Relaxed structures: Pm-3n V3Sb(110) on Pm-3m Ti3InN(110)

3 cells of V3Sb(110) on 4 of Ti3InN(110), with [1-11] along [001]; the film is strained by −1.5% and −1.5% in the plane and +1.2% along its normal. The learned potential PET-MAD placed the film on the substrate, for up to three pairs of terminations. DFT then relaxed up to 6 Å on each side of the interface, with the rest of the substrate held and the rest of the film rigid, and the same atoms of each slab alone.

The interface (16 In, 16 N, 24 Sb, 48 Ti and 72 V atoms), relaxed in r2SCAN+rVV10:
176
Lattice="8.3571 0 0 0 11.8187 0 0 0 38.4" pbc="T T F"
Ti 4.176 2.954 6.814
Ti 8.355 2.954 6.814
Ti 4.176 8.863 6.814
Ti 8.355 8.863 6.814
In 0 0.007 6.949
In 4.179 0.007 6.949
In 0 5.917 6.949
In 4.179 5.917 6.949
N 2.099 2.957 7.059
N 6.278 2.957 7.059
N 2.099 8.866 7.059
N 6.278 8.866 7.059
Ti 2.087 1.424 8.283
Ti 6.265 1.424 8.283
Ti 2.09 4.491 8.284
Ti 6.269 4.491 8.284
Ti 2.087 7.334 8.283
Ti 6.265 7.334 8.283
Ti 2.09 10.4 8.284
Ti 6.269 10.4 8.284
N 2.083 0.003 9.82
N 6.262 0.003 9.82
In 0.002 2.955 9.83
In 4.18 2.955 9.83
N 2.083 5.912 9.82
Ti 4.171 5.906 9.805
N 6.262 5.912 9.82
Ti 8.35 5.906 9.805
In 0.002 8.865 9.83
In 4.18 8.865 9.83
Ti 4.171 11.815 9.805
Ti 8.35 11.815 9.805
Ti 2.091 1.466 11.303
Ti 6.27 1.466 11.303
Ti 2.09 4.443 11.298
Ti 6.268 4.443 11.298
Ti 2.091 7.375 11.303
Ti 6.27 7.375 11.303
Ti 2.09 10.352 11.298
Ti 6.268 10.352 11.298
In 4.171 0.011 12.716
Ti 4.194 2.939 12.694
Ti 8.345 8.845 12.75
In 8.342 0.011 12.771
N 2.102 2.943 12.783
Ti 0.027 2.997 12.787
N 6.294 2.964 12.765
In 0.011 5.918 12.8
In 4.186 5.948 12.799
N 2.083 8.875 12.796
N 6.253 8.891 12.793
Ti 4.169 8.923 12.861
Ti 6.413 1.517 14.246
Ti 6.271 4.449 14.24
Ti 2.125 4.474 14.213
Ti 1.962 1.491 14.288
Ti 2.007 7.448 14.327
Ti 6.338 7.433 14.274
Ti 6.39 10.336 14.323
Ti 1.887 10.355 14.273
Ti 4.085 11.789 15.428
In 4.167 3.008 15.499
N 6.156 0.013 15.712
N 6.334 5.962 15.715
N 2.146 5.901 15.76
Ti 4.204 6.079 15.779
In 4.158 8.886 15.755
In 8.309 8.869 15.849
N 2.018 11.808 15.783
Ti 0.063 5.796 15.855
In 0.083 2.946 15.971
Ti 8.243 0.015 16.221
Ti 5.98 1.587 17.04
Ti 6.084 4.478 17.076
Ti 2.804 1.323 17.247
Ti 2.078 10.306 17.234
Ti 2.414 4.419 17.251
Ti 1.875 7.239 17.405
Ti 6.39 7.265 17.401
Ti 5.443 10.778 17.489
V 0.371 4.59 18.409
V 4.043 8.457 18.521
V 7.662 9.583 18.524
V 1.107 1.764 18.591
V 4.427 5.729 18.577
V 7.042 0.607 18.787
V 8.336 7.074 19.448
V 4.353 0.991 19.493
V 5.406 3.041 19.47
V 6.87 5.109 19.536
V 1.529 8.968 19.542
V 2.99 10.985 19.529
V 2.82 3.564 19.994
V 2.729 6.512 19.959
V 5.707 7.567 20.135
V 0.108 11.403 20.137
V 0.015 2.575 20.222
V 5.686 10.451 20.207
Sb 2.134 1.151 21.168
Sb 0.754 5.043 21.15
Sb 4.799 5.113 21.198
Sb 3.604 8.931 21.199
Sb 7.73 9.018 21.229
Sb 6.332 1.109 21.287
V 4.188 2.631 22.035
V 6.96 3.623 22.086
V 6.983 6.546 22.056
V 1.447 7.504 22.052
V 1.501 10.476 22.077
V 4.221 11.429 22.063
V 1.424 3.097 22.932
V 0.065 1.127 22.955
V 2.79 5.064 22.959
V 4.221 7.027 22.976
V 5.633 9.004 22.95
V 7.025 10.956 22.968
V 2.841 0.631 23.776
V 5.596 1.625 23.802
V 5.611 4.57 23.767
V 0.041 5.552 23.752
V 0.065 8.503 23.793
V 2.831 9.494 23.778
Sb 3.525 3.095 24.68
Sb 7.706 3.093 24.682
Sb 2.134 7.033 24.682
Sb 6.311 7.034 24.68
Sb 0.74 10.974 24.68
Sb 4.92 10.972 24.682
V 7.003 0.636 25.578
V 1.444 1.611 25.576
V 1.432 4.576 25.578
V 4.23 5.55 25.576
V 4.218 8.516 25.578
V 7.016 9.49 25.576
V 4.221 1.126 26.433
V 5.615 3.096 26.433
V 7.006 5.066 26.433
V 0.044 7.035 26.433
V 1.435 9.005 26.433
V 2.829 10.975 26.433
V 0.043 2.603 27.29
V 2.829 3.587 27.288
V 2.828 6.543 27.29
V 5.615 7.527 27.288
V 5.614 10.482 27.29
V 0.043 11.466 27.288
Sb 2.134 1.124 28.158
Sb 6.309 1.127 28.158
Sb 0.737 5.067 28.158
Sb 4.92 5.064 28.158
Sb 3.523 9.006 28.158
Sb 7.706 9.003 28.158
V 4.25 2.584 29.103
V 6.978 3.608 29.1
V 7.035 6.523 29.103
V 1.407 7.547 29.1
V 1.464 10.463 29.103
V 4.192 11.487 29.1
V 0.043 1.127 29.875
V 1.432 3.096 29.873
V 2.829 5.067 29.875
V 4.217 7.036 29.873
V 5.615 9.006 29.875
V 7.003 10.975 29.873
V 2.78 0.665 30.753
V 5.657 1.585 30.756
V 5.566 4.605 30.753
V 0.086 5.525 30.756
V 8.351 8.544 30.753
V 2.872 9.464 30.756
Sb 3.507 3.106 31.698
Sb 7.717 3.085 31.698
Sb 2.146 7.024 31.698
Sb 6.293 7.045 31.698
Sb 0.721 10.985 31.698
Sb 4.931 10.964 31.698

The strained slab of Pm-3n V3Sb(110) alone (24 Sb and 72 V atoms), relaxed in r2SCAN+rVV10:
96
Lattice="8.3571 0 0 0 11.8187 0 0 0 26.88" pbc="T T F"
V 6.862 0.772 6.913
V 1.521 1.578 6.914
V 1.29 4.712 6.913
V 4.307 5.518 6.914
V 4.076 8.652 6.913
V 7.093 9.457 6.914
V 4.194 1.179 7.779
V 5.587 3.149 7.781
V 6.98 5.119 7.779
V 0.015 7.088 7.781
V 1.408 9.058 7.779
V 2.801 11.028 7.781
V 0.038 2.638 8.253
V 2.777 3.659 8.253
V 2.824 6.577 8.253
V 5.563 7.598 8.253
V 5.609 10.517 8.253
V 8.349 11.538 8.253
Sb 6.321 1.149 9.471
Sb 2.066 1.208 9.471
Sb 0.749 5.089 9.471
Sb 4.852 5.148 9.471
Sb 3.535 9.028 9.471
Sb 7.638 9.087 9.471
V 4.208 2.647 10.307
V 6.965 3.649 10.307
V 6.994 6.587 10.307
V 1.394 7.589 10.307
V 1.422 10.526 10.307
V 4.179 11.529 10.307
V 0.015 1.179 11.2
V 1.407 3.149 11.2
V 2.8 5.118 11.2
V 4.193 7.088 11.2
V 5.586 9.058 11.2
V 6.979 11.028 11.2
V 2.818 0.675 12.026
V 5.568 1.682 12.025
V 5.604 4.615 12.026
V 8.354 5.622 12.025
V 0.033 8.554 12.026
V 2.783 9.561 12.025
Sb 3.496 3.149 12.919
Sb 7.676 3.148 12.921
Sb 2.105 7.088 12.921
Sb 6.282 7.089 12.919
Sb 0.71 11.028 12.919
Sb 4.891 11.027 12.921
V 6.974 0.691 13.817
V 1.415 1.666 13.815
V 1.402 4.631 13.817
V 4.201 5.605 13.815
V 4.188 8.57 13.817
V 6.986 9.545 13.815
V 4.191 1.181 14.672
V 5.585 3.151 14.672
V 6.977 5.12 14.672
V 0.014 7.09 14.672
V 1.405 9.06 14.672
V 2.8 11.03 14.672
V 0.013 2.658 15.529
V 2.8 3.642 15.527
V 2.799 6.597 15.529
V 5.585 7.581 15.527
V 5.585 10.537 15.529
V 0.014 11.521 15.527
Sb 2.105 1.179 16.397
Sb 6.279 1.182 16.397
Sb 0.708 5.121 16.397
Sb 4.891 5.118 16.397
Sb 3.493 9.061 16.397
Sb 7.676 9.058 16.397
V 4.22 2.638 17.342
V 6.949 3.662 17.339
V 7.006 6.578 17.342
V 1.377 7.602 17.339
V 1.435 10.517 17.342
V 4.163 11.541 17.339
V 0.014 1.182 18.114
V 1.402 3.151 18.112
V 2.799 5.121 18.114
V 4.188 7.09 18.112
V 5.585 9.061 18.114
V 6.974 11.03 18.112
V 2.75 0.72 18.992
V 5.628 1.64 18.995
V 5.536 4.659 18.992
V 0.056 5.58 18.995
V 8.322 8.599 18.992
V 2.842 9.519 18.995
Sb 7.688 3.139 19.937
Sb 3.478 3.16 19.937
Sb 2.116 7.079 19.937
Sb 6.263 7.1 19.937
Sb 0.692 11.039 19.937
Sb 4.902 11.018 19.937

The interface (16 In, 16 N, 24 Sb, 48 Ti and 72 V atoms), relaxed in r2SCAN+rVV10:
176
Lattice="8.3571 0 0 0 11.8187 0 0 0 38.4" pbc="T T F"
Ti 2.086 1.405 6.69
Ti 6.264 1.405 6.69
Ti 2.086 7.315 6.69
Ti 6.264 7.315 6.69
In 4.177 2.868 7.813
In 8.356 2.868 7.813
N 2.086 5.819 7.817
N 6.264 5.819 7.817
In 4.177 8.777 7.813
In 8.356 8.777 7.813
N 2.086 11.729 7.817
N 6.264 11.729 7.817
Ti 4.176 5.785 7.852
Ti 8.354 5.785 7.852
Ti 4.176 11.694 7.852
Ti 8.354 11.694 7.852
Ti 2.087 4.335 9.176
Ti 6.265 4.335 9.176
Ti 2.087 10.244 9.176
Ti 6.265 10.244 9.176
Ti 2.09 1.423 9.366
Ti 6.269 1.423 9.366
Ti 2.09 7.332 9.366
Ti 6.269 7.332 9.366
Ti 4.174 2.927 10.764
Ti 8.353 2.927 10.764
N 2.086 2.97 10.768
N 6.264 2.97 10.768
In 4.178 5.87 10.771
In 8.356 5.87 10.771
Ti 4.174 8.836 10.764
Ti 8.353 8.836 10.764
N 2.086 8.879 10.768
N 6.264 8.879 10.768
In 4.178 11.78 10.771
In 8.356 11.78 10.771
Ti 2.089 1.477 12.226
Ti 6.268 1.477 12.226
Ti 2.089 4.432 12.226
Ti 6.268 4.432 12.226
Ti 2.089 7.387 12.226
Ti 6.268 7.387 12.226
Ti 2.089 10.341 12.226
Ti 6.268 10.341 12.226
Ti 0.011 0.013 13.578
Ti 4.171 11.812 13.579
N 2.091 0.004 13.682
N 6.269 0.005 13.672
In 0.005 2.99 13.716
In 4.203 3.012 13.719
N 2.088 5.911 13.719
In 4.173 8.83 13.713
In 8.333 8.806 13.715
Ti 4.187 5.92 13.832
N 6.266 5.911 13.781
Ti 8.347 5.905 13.844
Ti 6.209 1.521 15.089
Ti 2.16 1.575 15.064
Ti 2.019 10.245 15.055
Ti 6.326 10.299 15.078
Ti 2.157 4.533 15.277
Ti 2.027 7.279 15.281
Ti 6.319 4.511 15.352
Ti 6.207 7.3 15.357
In 0.065 0.051 16.354
In 4.116 11.764 16.354
N 6.375 2.912 16.636
N 6.163 8.906 16.628
Ti 0.115 2.879 16.667
N 2.203 3.055 16.657
N 1.978 8.764 16.653
Ti 4.066 8.934 16.664
Ti 4.287 3.121 16.807
Ti 8.25 8.692 16.798
In 8.336 5.829 17.181
In 4.198 5.984 17.183
Ti 5.925 1.349 17.909
Ti 2.194 1.457 17.863
Ti 1.986 10.355 17.862
Ti 6.61 10.465 17.902
V 2.251 4.212 18.386
V 1.926 7.602 18.384
V 6.996 3.58 18.489
V 5.544 8.233 18.485
V 8.164 0.631 18.958
V 4.372 11.18 18.958
V 4.814 4.001 19.514
V 6.265 5.906 19.475
V 7.722 7.813 19.509
V 3.645 1.975 19.764
V 0.532 9.842 19.763
V 2.089 11.816 19.952
V 0.712 2.489 20.149
V 0.626 5.41 20.062
V 3.552 6.405 20.064
V 3.466 9.326 20.149
V 6.284 1.405 20.437
V 6.252 10.413 20.433
Sb 6.988 3.931 21.243
Sb 2.703 4.039 21.208
Sb 1.474 7.777 21.207
Sb 5.549 7.885 21.241
Sb 8.338 0.036 21.519
Sb 4.197 11.78 21.518
V 4.86 5.428 22.127
V 7.676 6.388 22.127
V 2.114 1.558 22.219
V 4.857 2.527 22.19
V 7.679 9.289 22.189
V 2.064 10.258 22.219
V 0.691 3.949 23.046
V 3.487 7.867 23.044
V 6.267 -0.001 23.141
V 7.636 2.037 23.101
V 2.089 5.909 23.053
V 4.899 9.779 23.101
V 3.463 3.456 23.864
V 6.263 4.436 23.856
V 6.271 7.381 23.856
V 0.715 8.361 23.863
V 3.457 0.508 23.989
V 0.722 11.309 23.989
Sb 1.391 1.969 24.807
Sb 5.572 1.968 24.809
Sb 0 5.908 24.809
Sb 4.177 5.909 24.807
Sb 2.786 9.847 24.809
Sb 6.963 9.848 24.807
V 7.668 0.486 25.703
V 7.655 3.451 25.705
V 2.096 4.425 25.703
V 2.083 7.39 25.705
V 4.882 8.365 25.703
V 4.869 11.33 25.705
V 2.087 0.001 26.56
V 3.481 1.971 26.56
V 4.872 3.94 26.56
V 6.267 5.91 26.56
V 7.658 7.88 26.56
V 0.695 9.85 26.56
V 6.266 1.478 27.417
V 0.695 2.462 27.415
V 0.694 5.417 27.417
V 3.481 6.402 27.415
V 3.48 9.357 27.417
V 6.267 10.341 27.415
Sb 4.175 0.002 28.285
Sb 2.786 3.938 28.285
Sb 6.96 3.941 28.285
Sb 1.389 7.881 28.285
Sb 5.572 7.878 28.285
Sb 0 11.818 28.285
V 2.116 1.458 29.23
V 4.844 2.482 29.227
V 4.902 5.398 29.23
V 7.63 6.422 29.227
V 7.687 9.338 29.23
V 2.058 10.361 29.227
V 6.266 0.002 30.002
V 7.655 1.971 30
V 0.695 3.941 30.002
V 2.083 5.91 30
V 3.481 7.881 30.002
V 4.869 9.85 30
V 3.523 0.46 30.883
V 3.432 3.479 30.88
V 6.309 4.4 30.883
V 6.217 7.419 30.88
V 0.738 8.339 30.883
V 0.646 11.359 30.88
Sb 1.373 1.98 31.825
Sb 5.583 1.959 31.825
Sb 0.012 5.899 31.825
Sb 4.159 5.92 31.825
Sb 2.797 9.838 31.825
Sb 6.944 9.86 31.825

The interface (16 In, 16 N, 24 Sb, 48 Ti and 72 V atoms), relaxed in r2SCAN+rVV10:
176
Lattice="8.3571 0 0 0 11.8187 0 0 0 38.4" pbc="T T F"
Ti 2.082 1.332 6.884
Ti 6.26 1.332 6.884
Ti 2.086 4.58 6.892
Ti 6.264 4.58 6.892
Ti 2.082 7.241 6.884
Ti 6.26 7.241 6.884
Ti 2.086 10.489 6.892
Ti 6.264 10.489 6.892
In 4.176 2.953 8.184
In 8.354 2.953 8.184
Ti 4.171 5.907 8.235
Ti 8.35 5.907 8.235
In 4.176 8.863 8.184
In 8.354 8.863 8.184
Ti 4.171 11.817 8.235
Ti 8.35 11.817 8.235
N 2.08 0.006 8.39
N 6.259 0.006 8.39
N 2.08 5.915 8.39
N 6.259 5.915 8.39
Ti 2.09 1.498 9.756
Ti 6.268 1.498 9.756
Ti 2.087 4.415 9.755
Ti 6.265 4.415 9.755
Ti 2.09 7.407 9.756
Ti 6.268 7.407 9.756
Ti 2.087 10.325 9.755
Ti 6.265 10.325 9.755
In 4.177 0.001 11.213
In 8.356 0.001 11.213
N 2.086 2.955 11.218
Ti 4.175 2.953 11.221
N 6.265 2.955 11.218
Ti 8.354 2.953 11.221
In 4.177 5.911 11.213
In 8.356 5.911 11.213
N 2.086 8.865 11.218
Ti 4.175 8.862 11.221
N 6.265 8.865 11.218
Ti 8.354 8.862 11.221
Ti 2.107 1.464 12.638
Ti 6.241 1.432 12.681
Ti 2.106 4.446 12.671
Ti 6.26 4.417 12.738
Ti 2.073 7.4 12.68
Ti 6.28 7.352 12.688
Ti 2.091 10.318 12.702
Ti 6.257 10.32 12.728
N 2.078 0.01 14.105
Ti 8.318 0.046 14.121
In 4.185 2.988 14.145
In 8.342 2.973 14.099
N 2.106 5.951 14.148
Ti 4.178 0.021 14.195
Ti 0.018 5.912 14.201
N 6.293 5.881 14.235
Ti 4.206 5.962 14.151
In 4.201 8.882 14.198
In 8.322 8.904 14.197
N 6.238 11.746 14.242
Ti 6.187 1.53 15.543
Ti 2.12 1.441 15.578
Ti 2.155 4.453 15.561
Ti 6.318 7.447 15.62
Ti 2.043 7.471 15.592
Ti 2.086 10.418 15.584
Ti 6.288 4.622 15.933
Ti 6.214 10.365 15.885
In 0 0.037 16.938
Ti 0.041 2.8 16.875
N 2.025 2.916 16.999
N 2.023 9.008 17.014
Ti 4.01 2.719 17.078
In 4.057 5.982 17.058
N 6.215 3.002 17.167
In 0.359 5.857 17.244
Ti 4.149 8.822 17.239
N 6.249 8.691 17.273
Ti 8.279 8.966 17.326
In 4.105 11.698 17.354
V 6.255 1.366 18.202
V 6.444 6.871 18.293
V 1.849 10.5 18.379
V 2.096 7.721 18.485
V 7.392 3.919 18.708
V 5.033 3.99 18.695
V 1.85 3.231 18.944
V 6.03 9.377 19.137
V 0.418 1.461 19.399
V 7.58 11.193 19.431
V 2.817 5.391 19.486
V 4.5 7.228 19.534
V 3.363 1.139 19.898
V 0.453 8.932 20.04
V 3.353 9.742 20.017
V 0.435 5.934 20.118
V 6.078 2.137 20.388
V 6.139 4.942 20.421
Sb 1.355 11.322 21.037
Sb 5.359 11.379 20.968
Sb 3.885 3.519 21.123
Sb 6.756 7.476 21.058
Sb 8.277 3.456 21.166
Sb 2.458 7.47 21.189
V 7.519 0.965 21.979
V 1.969 1.925 21.969
V 1.85 5.012 22.039
V 4.631 5.998 22.039
V 4.652 8.918 21.978
V 7.478 9.9 21.974
V 4.683 1.517 22.83
V 6.071 3.48 22.869
V 7.441 5.462 22.856
V 0.439 7.425 22.895
V 1.875 9.415 22.877
V 3.332 11.368 22.85
V 6.059 10.88 23.648
V 0.511 0.026 23.681
V 0.508 2.974 23.732
V 3.277 3.972 23.73
V 3.276 6.926 23.725
V 6.059 7.915 23.687
Sb 2.584 1.511 24.606
Sb 6.76 1.512 24.604
Sb 1.189 5.452 24.604
Sb 5.369 5.451 24.606
Sb 3.975 9.392 24.604
Sb 8.155 9.39 24.606
V 4.679 0.029 25.5
V 4.667 2.994 25.502
V 7.465 3.968 25.5
V 7.452 6.934 25.502
V 1.894 7.908 25.5
V 1.881 10.873 25.502
V 0.493 1.514 26.357
V 1.884 3.483 26.357
V 3.279 5.453 26.357
V 4.67 7.423 26.357
V 6.064 9.393 26.357
V 7.455 11.363 26.357
V 3.277 1.021 27.214
V 6.064 2.005 27.212
V 6.063 4.961 27.214
V 0.493 5.945 27.212
V 0.492 8.9 27.214
V 3.278 9.884 27.212
Sb 3.972 3.485 28.082
Sb 8.155 3.482 28.082
Sb 2.583 7.421 28.082
Sb 6.758 7.424 28.082
Sb 1.186 11.364 28.082
Sb 5.369 11.361 28.082
V 7.485 1.002 29.027
V 1.856 2.025 29.024
V 1.913 4.941 29.027
V 4.642 5.965 29.024
V 4.699 8.881 29.027
V 7.427 9.905 29.024
V 4.667 1.514 29.797
V 6.064 3.485 29.799
V 7.452 5.454 29.797
V 0.492 7.424 29.799
V 1.881 9.393 29.797
V 3.278 11.364 29.799
V 0.535 0.003 30.68
V 0.443 3.023 30.677
V 3.321 3.943 30.68
V 3.229 6.962 30.677
V 6.106 7.882 30.68
V 6.015 10.902 30.677
Sb 2.595 1.502 31.622
Sb 6.742 1.524 31.622
Sb 5.381 5.442 31.622
Sb 1.171 5.463 31.622
Sb 3.956 9.403 31.622
Sb 8.166 9.382 31.622
